Relaxed point defects in Er5Pd2Au (Pnma)

Each is one defect in a periodic cell, named by the atoms that it adds and removes. Nearby atoms may have rearranged, and its site needn't be the most stable one. Unless it was free, the lattice is the bulk crystal's, which may come from another functional.

One interstitial H atom (Au4Er20HPd8), relaxed in r2SCAN with the lattice free:
33
Lattice="-0.1816 -0.0417 -6.6601 -0.0444 -9.8373 -0.0619 -11.7832 -0.082 -0.3348" pbc="T T T"
Er -10.465 -0.114 -6.524
H -3.808 -8.54 -6.298
Pd -8.231 -5.03 -6.349
Pd -7.786 -9.909 -6.156
Er -2.701 -6.826 -5.606
Er -2.747 -3.072 -5.639
Er -11.272 -5.025 -5.475
Er -5.723 -5.048 -5.069
Er -4.639 -9.865 -4.658
Er -8.535 -7.447 -4.747
Er -8.558 -2.621 -4.715
Pd -2.132 -9.834 -3.713
Er -11.858 -8.091 -3.658
Pd -2.041 -4.922 -3.736
Au -5.93 -2.472 -3.509
Au -5.951 -7.518 -3.392
Pd -9.581 -5.019 -3.357
Pd -9.807 -0.135 -3.44
Er -0.105 -1.875 -3.347
Er -3.264 -7.165 -2.395
Er -3.286 -2.702 -2.372
Er -7.359 -0.113 -2.351
Er -6.39 -4.951 -1.91
Pd -4.448 -0.132 -1.823
Er -0.386 -4.935 -1.679
Er -9.136 -7.001 -1.446
Er -9.204 -3.012 -1.429
Pd -3.914 -4.938 -0.636
Er -1.934 -9.799 -0.511
Er -5.731 -7.914 -0.295
Au -0.051 -7.435 -0.181
Er -5.798 -2.092 -0.193
Au -0.074 -2.378 -0.143
